Relaxed structures from a DFT study of an interstitial O2 molecule in amorphous In-Ga oxide (In:Ga = 1:1)

They can include metastable forms and reference structures, such as a clean host or a free molecule. Learned potentials proposed many of the starting structures, and made any amorphous part.

A periodic cell (Ga36In36O110, net moment 2 μB), relaxed in r2SCAN:
182
Lattice="13.1439 0 0 0 13.1439 0 0 0 13.1439" pbc="T T T"
In 10.36 7.391 0.148
O 3.774 12.754 0.144
O 5.67 7.498 0.193
O 0.089 4.038 0.4
Ga 12.738 9.914 0.437
O 12.692 0.867 0.527
Ga 5.258 3.471 0.537
In 2.71 10.705 0.46
Ga 7.994 0.363 0.643
O 9.399 5.49 0.59
In 7.385 6.349 0.67
O 12.057 6.341 0.769
In 8.043 10.144 0.858
O 11.39 11.395 0.946
O 6.788 4.392 1.035
Ga 8.187 3.203 1.095
In 11.267 4.167 1.149
O 8.659 8.135 1.077
O 0.892 11.183 1.319
In 0.917 2.338 1.38
O 3.355 7.663 1.407
O 7.309 1.699 1.731
In 3.754 0.808 1.822
O 7.936 12.052 1.812
O 9.759 3.041 1.949
Ga 11.967 12.94 1.857
O 4.652 2.678 2.028
In 5.251 8.535 2.008
O 12.416 9.005 2.056
O 4.181 10.56 2.141
O 10.331 0.408 2.611
O 1.882 0.804 2.568
O 12.284 2.64 2.732
O 6.735 6.903 2.671
O 6.869 9.68 2.683
In 12.219 7.127 2.805
O 1.858 3.562 2.87
O 5.293 0.33 3.126
In 6.11 11.621 3.091
O 4.133 5.432 3.241
O 9.591 10.001 3.171
In 0.259 10.468 3.182
Ga 6.068 2.099 3.347
O 11.459 5.17 3.277
In 2.696 7.091 3.319
In 8.42 8.161 3.3
O 0.84 6.261 3.411
Ga 10.58 2.109 3.459
O 12.739 12.439 3.469
O 6.759 3.878 3.641
In 9.362 12.018 3.605
Ga 5.971 5.526 3.659
O 1.966 9.215 3.66
Ga 3.349 3.866 3.848
In 0.168 4.223 3.862
Ga 3.574 10.214 3.875
O 10.397 7.434 3.962
O 4.408 8.352 4.011
In 1.279 0.189 4.439
O 4.548 2.682 4.59
O 9.689 3.452 4.625
Ga 10.13 5.459 4.574
O 8.306 5.703 4.73
O 2.533 11.608 4.747
O 7.512 11.993 4.805
O 7.308 1.79 4.877
O 5.088 10.811 4.883
In 10.6 9.432 4.967
O 12.697 9.625 4.97
Ga 7.878 3.656 5.128
O 10.886 1.272 5.192
O 5.728 6.107 5.402
O 8.276 8.641 5.354
O 10.412 11.529 5.373
O 2.427 4.389 5.489
O 12.829 3.29 5.63
O 2.721 7.32 5.684
In 1.444 9.248 5.708
O 12.397 7.025 5.765
Ga 4.602 7.526 5.752
Ga 7.02 0.332 5.898
O 2.245 1.408 5.927
O 13.093 6.04 5.875
In 6.88 10.152 5.876
Ga 11.447 12.889 6.02
Ga 4.066 1.783 6.08
O 0.16 12.874 6.195
O 5.169 0.32 6.251
In 7.514 6.772 6.332
O 10.532 5.146 6.37
In 10.931 2.98 6.49
In 3.832 11.785 6.502
Ga 2.455 5.793 6.713
O 5.898 8.385 6.735
In 1.304 3.163 6.865
O 7.266 4.231 6.921
O 10.726 8.885 7.009
O 2.773 10.059 7.066
O 0.844 8.329 7.454
O 9.212 2.272 7.563
O 4.065 5.953 7.565
O 7.782 13.071 7.556
Ga 1.037 0.25 7.745
O 5.444 11.185 7.723
O 11.023 0.053 7.836
O 4.091 2.603 7.752
O 1.197 5.075 7.841
O 7.785 10.024 7.788
Ga 12.281 8.546 7.917
In 5.318 4.336 8.026
Ga 9.208 8.949 8.025
O 8.694 7.115 8.055
O 2.889 13.006 8.15
In 10.555 5.547 8.341
O 0.678 1.942 8.416
Ga 9.342 0.548 8.516
Ga 8.183 3.474 8.464
O 11.615 3.701 8.524
Ga 2.362 8.865 8.487
In 5.885 9.379 8.717
Ga 6.455 12.397 8.674
O 12.057 6.876 8.842
O 4.102 8.4 8.897
O 0.442 12.186 8.981
Ga 3.973 1.169 9.15
O 6.005 6.094 9.333
O 11.996 9.669 9.332
In 11.606 11.749 9.346
O 5.797 0.807 9.365
O 6.653 3.348 9.504
O 9.007 4.803 9.499
Ga 0.588 5.848 9.483
Ga 4.048 6.616 9.484
O 2.061 7.015 9.496
O 9.523 11.984 9.598
Ga 12.726 2.825 9.695
O 9.269 9.061 9.889
O 1.771 9.709 9.983
O 8.985 1.542 10.126
O 3.889 4.781 10.061
In 7.874 7.032 10.079
In 2.164 11.685 10.052
O 6.74 11.287 10.152
Ga 8.496 10.702 10.438
O 3.014 2.007 10.479
O 0.646 4.201 10.477
O 6.556 8.617 10.556
O 3.902 12.699 10.639
In 11.397 8.196 10.653
O 11.966 1.505 10.797
In 6.982 1.681 10.974
In 5.761 4.662 11.044
O 9.902 6.809 11.233
O 13.063 6.807 11.205
In 1.849 8.066 11.362
O 11.85 11.967 11.445
In 2.606 3.868 11.499
O 3.949 7.447 11.452
Ga 10.108 1.89 11.653
In 9.295 4.735 11.657
O 7.402 5.768 11.731
O 1.427 12.868 11.677
Ga 12.873 0.303 11.916
Ga 2.955 0.777 11.921
In 5.382 11.796 11.933
O 5.499 2.749 12.005
Ga 5.312 8.788 11.955
O 3.931 10.149 11.97
O 10.894 3.537 12.121
O 9.008 10.783 12.24
O 6.829 0.102 12.378
O 8.378 2.817 12.363
O 2.036 5.91 12.502
O 11.401 9.053 12.539
Ga 10.431 11.864 12.59
Ga 0.23 5.674 12.714
O 9.687 0.435 12.844
O 4.369 4.855 12.839
O 1.213 9.306 12.821
O 6.248 10.149 12.997
O 2.511 2.256 13.052
Ga 3.757 6.55 13.138

A periodic cell (Ga36In36O110, net moment 2 μB), relaxed in HSE06:
182
Lattice="13.1439 0 0 0 13.1439 0 0 0 13.1439" pbc="T T T"
In 10.349 7.394 0.141
O 3.75 12.768 0.142
O 5.687 7.533 0.204
O 0.063 4.053 0.413
Ga 12.755 9.895 0.444
O 12.716 0.867 0.538
Ga 5.282 3.485 0.544
In 2.724 10.687 0.464
Ga 7.98 0.351 0.638
O 9.395 5.51 0.581
In 7.379 6.352 0.673
O 12.048 6.356 0.769
In 8.015 10.143 0.817
O 11.429 11.401 0.928
Ga 8.198 3.19 1.088
In 11.252 4.178 1.138
O 6.815 4.393 1.054
O 8.661 8.151 1.069
O 0.926 11.143 1.329
In 0.921 2.362 1.381
O 3.364 7.622 1.429
O 7.327 1.693 1.731
In 3.76 0.794 1.828
O 7.949 12.035 1.801
O 9.768 3.045 1.946
Ga 11.989 12.936 1.859
O 4.666 2.652 2.002
In 5.246 8.507 2.031
O 12.434 8.996 2.063
O 4.183 10.53 2.139
O 10.36 0.395 2.631
O 1.903 0.857 2.59
O 6.866 9.678 2.644
O 12.286 2.65 2.73
O 6.747 6.9 2.68
In 12.201 7.125 2.803
O 1.847 3.607 2.864
O 5.315 0.305 3.087
In 6.125 11.605 3.092
O 9.606 10.004 3.2
In 0.269 10.454 3.184
Ga 6.059 2.089 3.342
O 11.442 5.179 3.275
O 4.128 5.43 3.286
In 2.686 7.074 3.327
In 8.433 8.191 3.278
O 0.817 6.286 3.45
O 12.787 12.426 3.449
Ga 10.591 2.111 3.457
In 9.368 12.013 3.6
O 6.724 3.872 3.67
Ga 5.973 5.531 3.677
O 1.973 9.219 3.688
In 0.147 4.231 3.84
Ga 3.335 3.86 3.863
Ga 3.577 10.22 3.876
O 10.385 7.437 3.959
O 4.391 8.344 4.009
In 1.299 0.183 4.437
O 4.506 2.63 4.56
O 9.675 3.445 4.625
Ga 10.113 5.452 4.574
O 2.579 11.641 4.736
O 8.295 5.68 4.757
O 7.519 11.986 4.801
O 7.291 1.779 4.872
O 5.107 10.793 4.872
In 10.613 9.442 4.976
O 12.702 9.622 4.967
Ga 7.862 3.646 5.135
O 10.906 1.289 5.195
O 8.254 8.642 5.327
O 5.74 6.131 5.412
O 10.432 11.541 5.354
O 2.445 4.359 5.514
O 12.81 3.337 5.617
O 2.733 7.297 5.712
Ga 4.605 7.541 5.741
In 1.432 9.203 5.711
O 12.379 7.032 5.774
Ga 7.004 0.324 5.891
O 2.225 1.414 5.945
O 13.047 6.061 5.93
In 6.885 10.151 5.87
Ga 11.449 12.9 6.02
Ga 4.051 1.774 6.084
O 5.154 0.305 6.233
O 0.161 12.886 6.179
In 7.52 6.81 6.31
O 10.514 5.147 6.374
In 10.92 2.991 6.477
In 3.838 11.771 6.501
Ga 2.496 5.757 6.729
O 5.89 8.402 6.727
In 1.261 3.17 6.853
O 7.253 4.176 6.93
O 10.714 8.903 7.022
O 2.78 10.034 7.026
O 0.823 8.358 7.473
O 9.239 2.272 7.586
O 4.088 5.903 7.591
O 7.768 13.085 7.554
Ga 1.042 0.255 7.725
O 5.431 11.188 7.739
O 11.015 0.031 7.832
O 4.138 2.578 7.754
O 1.216 5.068 7.843
O 7.771 10.023 7.77
Ga 12.262 8.557 7.942
In 5.344 4.308 8.041
Ga 9.191 8.953 8.037
O 8.658 7.128 8.051
O 2.888 13 8.145
In 10.569 5.531 8.341
O 0.674 1.941 8.402
Ga 9.341 0.541 8.515
Ga 8.191 3.468 8.47
O 11.632 3.705 8.501
Ga 2.375 8.869 8.472
In 5.874 9.379 8.703
Ga 6.458 12.394 8.677
O 12.047 6.874 8.848
O 4.105 8.378 8.878
O 0.433 12.181 8.95
Ga 3.979 1.161 9.149
In 11.605 11.75 9.346
O 5.793 0.787 9.393
O 6.004 6.071 9.356
O 11.975 9.665 9.36
O 6.669 3.345 9.519
O 9.026 4.801 9.494
Ga 0.607 5.842 9.481
Ga 4.054 6.6 9.479
O 2.065 7.02 9.494
O 9.525 11.972 9.578
Ga 12.728 2.827 9.682
O 9.238 9.06 9.892
O 1.809 9.728 9.965
In 2.138 11.709 10.039
O 8.975 1.522 10.136
O 3.888 4.786 10.098
In 7.855 7.039 10.075
O 6.748 11.289 10.149
Ga 8.499 10.711 10.443
O 3.038 2.007 10.48
O 0.647 4.198 10.464
O 6.519 8.602 10.53
O 3.878 12.688 10.643
In 11.412 8.178 10.669
O 11.963 1.541 10.808
In 6.979 1.683 10.979
In 5.764 4.664 11.054
O 9.904 6.819 11.233
O 13.085 6.81 11.207
In 1.859 8.087 11.337
O 11.831 12.011 11.429
In 2.596 3.862 11.49
O 3.931 7.461 11.473
O 1.405 12.899 11.642
Ga 10.092 1.9 11.654
In 9.287 4.75 11.655
O 7.406 5.78 11.731
Ga 12.861 0.333 11.918
Ga 2.937 0.783 11.918
In 5.367 11.81 11.911
O 5.525 2.77 12.013
Ga 5.309 8.796 11.956
O 3.933 10.153 11.992
O 10.866 3.549 12.129
O 9.028 10.79 12.239
O 6.812 0.108 12.378
O 8.377 2.825 12.358
O 2.04 5.862 12.511
O 11.416 9.035 12.545
Ga 10.44 11.877 12.599
Ga 0.233 5.685 12.727
O 9.679 0.439 12.85
O 1.222 9.296 12.806
O 4.415 4.881 12.857
O 6.263 10.18 12.933
O 2.472 2.277 13.023
Ga 3.738 6.543 13.134

A periodic cell (Ga36In36O110, charge -1, net moment 1 μB), relaxed in r2SCAN:
182
Lattice="13.1439 0 0 0 13.1439 0 0 0 13.1439" pbc="T T T"
O 3.777 12.783 0.128
In 10.356 7.416 0.159
O 5.69 7.532 0.17
O 0.089 4.062 0.392
O 12.666 0.909 0.503
Ga 5.254 3.495 0.509
Ga 12.742 9.925 0.47
In 2.717 10.713 0.46
Ga 7.992 0.39 0.622
O 9.379 5.515 0.574
In 7.382 6.373 0.643
O 12.036 6.374 0.778
In 8.038 10.176 0.836
O 11.386 11.43 0.932
O 6.78 4.418 1.011
Ga 8.187 3.238 1.075
O 8.65 8.169 1.061
In 11.279 4.204 1.174
O 0.897 11.208 1.303
In 0.905 2.366 1.383
O 3.38 7.723 1.355
O 7.313 1.728 1.708
In 3.75 0.834 1.817
O 7.918 12.078 1.788
Ga 11.928 12.995 1.834
O 4.664 2.696 2.002
O 9.746 3.091 1.953
In 5.261 8.553 2.001
O 12.428 9.058 2.116
O 4.177 10.577 2.137
O 1.857 0.761 2.488
O 10.288 0.448 2.584
O 12.266 2.682 2.723
O 6.747 6.916 2.661
O 6.87 9.708 2.662
In 12.304 7.148 2.847
O 0.966 6.122 2.924
O 1.846 3.431 2.978
O 5.298 0.361 3.111
In 6.084 11.639 3.073
O 4.135 5.429 3.2
In 2.702 7.107 3.25
O 9.587 10.042 3.156
In 0.287 10.574 3.198
Ga 6.081 2.13 3.326
O 11.479 5.21 3.275
In 8.433 8.195 3.282
O 12.714 12.535 3.444
Ga 10.571 2.143 3.455
O 6.787 3.907 3.614
Ga 5.961 5.536 3.629
O 1.941 9.235 3.638
In 9.343 12.054 3.6
Ga 3.344 3.89 3.869
In 0.183 4.281 3.904
O 10.392 7.478 3.938
Ga 3.544 10.225 3.874
O 4.404 8.354 3.987
In 1.273 0.275 4.409
O 4.577 2.717 4.585
O 9.717 3.494 4.639
Ga 10.182 5.537 4.587
O 2.562 11.705 4.66
O 8.347 5.711 4.767
O 7.487 12.012 4.782
O 7.318 1.817 4.858
In 10.65 9.467 4.925
O 5.072 10.816 4.866
O 12.691 9.924 5.036
Ga 7.901 3.697 5.109
O 13.017 7.276 5.11
O 10.826 1.271 5.173
O 8.242 8.655 5.331
O 5.718 6.097 5.382
O 10.359 11.554 5.381
O 2.436 4.403 5.501
O 0.268 6.088 5.527
O 12.866 3.178 5.606
O 2.707 7.323 5.598
In 1.328 9.09 5.664
Ga 4.567 7.495 5.751
In 6.855 10.159 5.846
Ga 7.017 0.356 5.873
O 2.271 1.421 5.919
Ga 11.439 12.9 5.989
Ga 4.086 1.798 6.062
O 5.17 0.325 6.24
O 0.15 12.944 6.163
O 10.713 5.211 6.332
In 7.49 6.805 6.308
In 10.96 2.993 6.465
In 3.79 11.792 6.462
Ga 2.272 5.864 6.666
O 5.868 8.384 6.715
In 1.323 3.169 6.871
O 7.248 4.254 6.901
O 10.733 8.834 6.96
O 2.698 10.052 6.956
O 9.207 2.31 7.542
O 3.955 6 7.508
O 0.841 8.273 7.495
O 7.773 13.093 7.536
Ga 1.023 0.264 7.723
O 4.092 2.625 7.733
O 5.408 11.193 7.704
O 11.018 0.073 7.814
O 7.773 10.028 7.753
O 1.15 5.054 7.87
Ga 12.267 8.514 7.909
In 5.272 4.399 7.965
O 8.685 7.126 8.025
Ga 9.209 8.956 7.979
O 2.878 13.014 8.139
In 10.563 5.544 8.306
O 0.694 1.947 8.426
Ga 8.159 3.504 8.439
Ga 2.347 8.937 8.443
Ga 9.338 0.579 8.488
O 11.59 3.687 8.518
Ga 6.434 12.411 8.639
In 5.871 9.386 8.688
O 12.032 6.877 8.873
O 4.069 8.439 8.87
O 0.429 12.191 8.952
Ga 3.967 1.194 9.132
O 5.789 0.821 9.344
O 5.971 6.125 9.265
O 11.973 9.67 9.302
In 11.594 11.758 9.318
Ga 3.994 6.638 9.428
O 6.629 3.376 9.473
O 9.001 4.832 9.475
Ga 0.577 5.852 9.499
O 2.042 7.022 9.516
O 9.514 12.002 9.569
Ga 12.724 2.836 9.681
O 9.259 9.078 9.847
O 3.868 4.807 10.031
In 7.868 7.047 10.043
O 1.766 9.749 9.961
In 2.151 11.727 10.041
O 8.977 1.561 10.106
O 6.731 11.305 10.12
Ga 8.488 10.717 10.404
O 3.019 2.036 10.466
O 0.631 4.203 10.482
O 6.547 8.631 10.524
O 3.894 12.729 10.627
In 11.399 8.212 10.661
O 11.948 1.524 10.78
In 6.976 1.71 10.946
In 5.74 4.687 10.998
O 9.883 6.848 11.239
O 13.06 6.831 11.228
In 1.846 8.099 11.343
O 3.95 7.48 11.429
O 11.846 11.987 11.417
In 2.586 3.897 11.484
Ga 10.102 1.917 11.636
In 9.298 4.766 11.641
O 7.388 5.782 11.689
O 1.416 12.915 11.655
Ga 12.857 0.33 11.902
Ga 2.952 0.812 11.914
Ga 5.31 8.815 11.933
In 5.376 11.828 11.911
O 5.493 2.774 11.977
O 3.925 10.177 11.955
O 10.884 3.56 12.12
O 9.009 10.795 12.208
O 8.372 2.84 12.344
O 6.83 0.13 12.351
O 2.042 5.93 12.493
O 11.408 9.078 12.551
Ga 10.431 11.876 12.567
O 9.683 0.45 12.82
O 4.377 4.887 12.81
Ga 0.243 5.729 12.771
O 1.211 9.318 12.82
O 2.502 2.294 13.039
O 6.25 10.182 12.962
Ga 3.761 6.581 13.107

A periodic cell (Ga36In36O110, charge -1, net moment 1 μB), relaxed in HSE06:
182
Lattice="13.1439 0 0 0 13.1439 0 0 0 13.1439" pbc="T T T"
O 3.756 12.796 0.125
In 10.349 7.419 0.151
O 5.715 7.568 0.176
O 0.064 4.071 0.398
O 12.691 0.906 0.516
Ga 5.28 3.51 0.517
Ga 12.758 9.908 0.471
In 2.729 10.697 0.462
Ga 7.979 0.378 0.619
O 9.374 5.535 0.563
In 7.379 6.376 0.645
O 12.027 6.383 0.778
In 8.012 10.174 0.798
O 11.422 11.434 0.915
O 6.81 4.42 1.03
Ga 8.2 3.224 1.067
O 8.657 8.186 1.057
In 11.267 4.214 1.163
O 0.928 11.167 1.315
In 0.909 2.388 1.387
O 3.396 7.689 1.371
O 7.332 1.723 1.709
In 3.757 0.822 1.818
O 7.934 12.061 1.78
Ga 11.952 12.987 1.838
O 9.757 3.093 1.945
O 4.677 2.673 1.978
In 5.261 8.533 2.012
O 12.438 9.046 2.114
O 4.179 10.554 2.135
O 1.882 0.816 2.518
O 10.32 0.434 2.606
O 6.868 9.708 2.627
O 12.266 2.698 2.72
O 6.756 6.916 2.665
O 0.946 6.152 2.938
In 12.281 7.15 2.851
O 1.834 3.486 2.962
O 5.319 0.337 3.072
In 6.099 11.625 3.075
O 4.13 5.429 3.243
O 9.602 10.043 3.19
In 0.288 10.549 3.197
Ga 6.071 2.119 3.323
O 11.459 5.222 3.276
In 2.696 7.096 3.25
In 8.444 8.223 3.263
O 12.762 12.514 3.426
Ga 10.582 2.146 3.451
O 6.75 3.901 3.643
Ga 5.963 5.543 3.643
In 9.35 12.048 3.597
O 1.948 9.237 3.666
Ga 3.331 3.883 3.881
In 0.161 4.295 3.881
O 10.379 7.483 3.949
Ga 3.546 10.231 3.872
O 4.389 8.351 3.976
In 1.292 0.256 4.41
O 4.534 2.663 4.557
O 9.698 3.486 4.633
Ga 10.162 5.536 4.59
O 2.601 11.724 4.663
O 8.332 5.694 4.785
O 7.494 12.008 4.779
O 7.298 1.808 4.856
In 10.656 9.475 4.942
O 5.09 10.8 4.856
O 12.694 9.898 5.026
Ga 7.884 3.688 5.115
O 13.012 7.259 5.121
O 10.844 1.288 5.176
O 8.215 8.655 5.304
O 5.729 6.128 5.386
O 10.379 11.566 5.365
O 2.453 4.37 5.525
O 0.264 6.092 5.518
O 12.835 3.228 5.59
O 2.724 7.303 5.629
Ga 4.577 7.526 5.72
In 1.32 9.058 5.668
In 6.862 10.161 5.841
Ga 6.999 0.349 5.869
O 2.246 1.426 5.936
Ga 11.438 12.914 5.994
Ga 4.064 1.789 6.067
O 5.152 0.311 6.222
O 0.147 12.951 6.151
O 10.664 5.207 6.343
In 7.495 6.836 6.288
In 10.938 3.005 6.45
In 3.8 11.777 6.465
Ga 2.331 5.824 6.681
O 5.858 8.405 6.704
In 1.269 3.179 6.854
O 7.234 4.207 6.908
O 2.712 10.03 6.923
O 10.714 8.853 6.978
O 3.981 5.937 7.542
O 0.819 8.317 7.512
O 7.757 13.106 7.535
O 9.227 2.31 7.565
Ga 1.029 0.27 7.704
O 4.139 2.597 7.738
O 7.757 10.031 7.736
O 5.394 11.198 7.725
O 11.008 0.055 7.815
O 1.161 5.058 7.862
Ga 12.247 8.522 7.928
In 5.3 4.365 7.987
O 8.638 7.143 8.024
Ga 9.187 8.961 7.996
O 2.876 13.01 8.134
In 10.586 5.527 8.313
O 0.691 1.949 8.411
Ga 8.168 3.503 8.443
Ga 2.361 8.941 8.426
Ga 9.334 0.572 8.491
O 11.609 3.686 8.494
Ga 6.439 12.408 8.647
In 5.858 9.386 8.673
O 12.03 6.875 8.879
O 4.071 8.412 8.85
O 0.419 12.191 8.925
Ga 3.972 1.185 9.134
O 5.967 6.099 9.292
O 11.95 9.664 9.328
In 11.593 11.757 9.319
O 5.786 0.803 9.373
Ga 4 6.617 9.421
O 6.648 3.374 9.489
O 9.022 4.832 9.467
Ga 0.595 5.85 9.495
O 2.048 7.025 9.511
O 9.517 11.988 9.552
Ga 12.727 2.837 9.669
O 9.22 9.077 9.854
O 1.807 9.769 9.942
In 7.847 7.056 10.041
In 2.127 11.751 10.026
O 8.969 1.541 10.117
O 3.866 4.81 10.076
O 6.74 11.309 10.123
Ga 8.49 10.726 10.412
O 3.037 2.033 10.469
O 0.633 4.201 10.463
O 6.507 8.618 10.498
O 3.871 12.718 10.629
In 11.421 8.192 10.677
O 11.947 1.558 10.793
In 6.974 1.713 10.953
In 5.744 4.691 11.011
O 13.088 6.835 11.232
O 9.893 6.856 11.238
In 1.858 8.125 11.315
O 11.828 12.029 11.404
In 2.574 3.888 11.478
O 3.929 7.496 11.453
Ga 10.086 1.927 11.639
In 9.291 4.782 11.639
O 1.396 12.94 11.624
O 7.395 5.795 11.687
Ga 12.847 0.357 11.905
Ga 2.933 0.815 11.912
Ga 5.307 8.823 11.934
In 5.362 11.841 11.892
O 5.518 2.795 11.987
O 3.929 10.182 11.977
O 10.858 3.572 12.124
O 9.027 10.804 12.21
O 8.371 2.848 12.338
O 6.812 0.137 12.355
O 2.048 5.872 12.507
O 11.422 9.061 12.555
Ga 10.438 11.891 12.576
O 9.675 0.457 12.827
O 4.43 4.916 12.832
Ga 0.247 5.737 12.785
O 1.219 9.312 12.803
O 6.264 10.211 12.905
O 2.467 2.309 13.015
Ga 3.739 6.573 13.102

A periodic cell (Ga36In36O110, charge -2), relaxed in r2SCAN:
182
Lattice="13.1439 0 0 0 13.1439 0 0 0 13.1439" pbc="T T T"
O 5.616 7.658 0.137
O 12.985 3.977 0.249
O 3.781 12.831 0.15
Ga 12.776 9.971 0.45
In 2.71 10.845 0.423
O 12.76 0.863 0.534
Ga 5.466 3.577 0.527
O 9.592 5.361 0.499
In 7.302 6.406 0.531
In 10.43 7.431 0.509
Ga 8.035 0.424 0.618
O 8.46 8.151 0.81
In 7.969 10.155 0.813
Ga 8.445 3.299 1.005
O 12.306 6.405 1.016
O 11.415 11.412 0.999
O 7.012 4.434 1.093
In 0.85 2.492 1.383
O 3.294 7.64 1.386
O 0.944 11.319 1.351
In 11.359 4.487 1.522
O 7.453 1.825 1.685
In 3.717 0.969 1.771
O 10.003 2.995 1.847
O 7.945 12.089 1.771
Ga 12.048 12.947 1.865
O 4.728 2.799 1.974
In 5.213 8.568 1.988
O 12.733 9.024 2.03
O 4.168 10.576 2.148
O 10.412 0.422 2.609
O 6.639 6.924 2.562
O 10.257 7.348 2.627
O 1.92 1.128 2.674
O 1.841 3.955 2.707
O 6.86 9.706 2.671
O 5.338 0.393 2.95
O 12.412 2.748 2.889
In 6.063 11.648 3.024
Ga 6.123 2.131 3.249
In 12.236 7.38 3.175
In 8.421 8.085 3.198
O 9.618 9.976 3.19
In 0.346 10.536 3.215
O 4.191 5.455 3.321
In 2.726 7.054 3.284
Ga 10.678 2.121 3.442
In 9.374 12.006 3.503
O 12.801 12.487 3.502
O 11.581 5.258 3.556
O 6.786 3.887 3.742
Ga 6.058 5.556 3.66
O 2.002 9.265 3.688
Ga 3.347 3.868 3.757
Ga 3.553 10.268 3.919
O 0.843 6.567 3.976
O 4.405 8.363 3.98
In 0.31 4.375 4.082
O 8.429 6.098 4.443
In 1.283 0.298 4.467
O 4.486 2.633 4.51
O 9.62 3.436 4.498
O 2.628 11.818 4.622
Ga 10.118 5.408 4.697
O 7.496 11.992 4.725
O 7.28 1.681 4.817
O 12.594 9.367 4.763
O 5.092 10.844 4.881
In 10.503 9.504 5.099
O 10.915 1.306 5.188
Ga 7.883 3.428 5.179
O 10.92 7.24 5.334
O 8.374 8.723 5.284
O 10.418 11.613 5.281
O 2.311 4.309 5.396
O 5.852 6.16 5.402
In 1.264 8.736 5.572
O 12.73 3.433 5.734
O 2.838 7.227 5.707
Ga 4.675 7.556 5.686
In 6.915 10.145 5.733
Ga 6.925 0.256 5.864
O 2.173 1.508 5.969
Ga 4.001 1.801 6.05
Ga 11.444 12.907 6.021
O 5.083 0.301 6.217
In 7.67 6.833 6.245
O 0.149 12.905 6.219
In 10.878 2.913 6.544
O 9.898 4.857 6.482
In 3.717 11.762 6.496
Ga 2.495 5.676 6.638
O 11.682 6.992 6.571
O 5.946 8.444 6.646
O 2.685 9.933 6.727
O 7.235 4.145 6.834
In 1.144 3.156 7.011
O 10.701 9.493 7.218
O 0.762 8.295 7.481
O 7.692 13.019 7.518
O 9.148 2.207 7.564
O 4.057 5.768 7.554
O 4.097 2.585 7.739
O 1.147 5.132 7.736
O 7.639 10.17 7.72
Ga 0.9 0.273 7.84
O 10.99 13.139 7.825
Ga 12.131 8.42 7.89
O 5.15 11.228 7.942
In 5.385 4.272 8.007
O 8.696 7.322 7.986
Ga 9.126 9.18 8.07
In 10.68 5.64 8.172
O 2.791 13.021 8.164
Ga 2.364 8.897 8.268
Ga 8.274 3.597 8.383
O 11.646 3.743 8.398
Ga 9.289 0.45 8.471
O 0.54 1.933 8.536
In 5.813 9.362 8.627
O 4.061 8.298 8.674
Ga 6.362 12.4 8.675
O 0.39 12.119 9.013
Ga 3.944 1.172 9.133
O 12.126 6.805 9.081
O 5.779 0.866 9.332
O 5.993 6.119 9.299
In 11.583 11.581 9.347
O 9.041 4.984 9.36
Ga 0.627 5.834 9.436
Ga 3.998 6.566 9.401
O 12.037 9.502 9.442
O 6.755 3.404 9.472
O 2.063 6.99 9.49
O 9.518 11.88 9.521
O 1.913 9.763 9.788
Ga 12.408 2.956 9.899
O 9.073 9.106 9.922
In 2.191 11.724 10.024
O 8.93 1.375 10.089
O 3.887 4.79 10.131
In 7.928 7.137 10.055
O 6.731 11.402 10.199
O 0.623 4.224 10.418
O 2.993 2.024 10.472
O 6.418 8.643 10.487
Ga 8.437 10.757 10.503
O 3.902 12.784 10.63
O 11.949 1.298 10.769
In 7.008 1.732 10.915
In 11.545 8.105 10.855
In 5.817 4.745 10.997
O 10.981 3.495 11.167
In 1.854 8.254 11.24
O 9.941 6.906 11.334
In 2.52 3.841 11.435
O 0.134 6.895 11.429
Ga 10.128 1.838 11.49
In 9.486 4.838 11.54
O 3.833 7.516 11.452
O 11.865 11.843 11.484
O 7.505 5.8 11.66
O 1.45 12.829 11.691
Ga 12.875 0.209 11.933
Ga 2.925 0.808 11.92
Ga 5.237 8.892 11.911
O 3.885 10.257 11.903
In 5.387 11.907 11.908
O 5.605 2.842 11.993
O 8.601 2.89 12.287
O 8.99 10.858 12.271
O 6.824 0.217 12.387
O 1.202 9.579 12.634
Ga 10.451 11.867 12.639
O 2.157 5.539 12.721
O 11.395 9.048 12.69
O 9.723 0.453 12.817
O 4.784 5.096 12.906
Ga 0.327 5.703 12.876
O 6.19 10.273 12.952
O 2.495 2.267 13.074
Ga 3.738 6.56 13.095
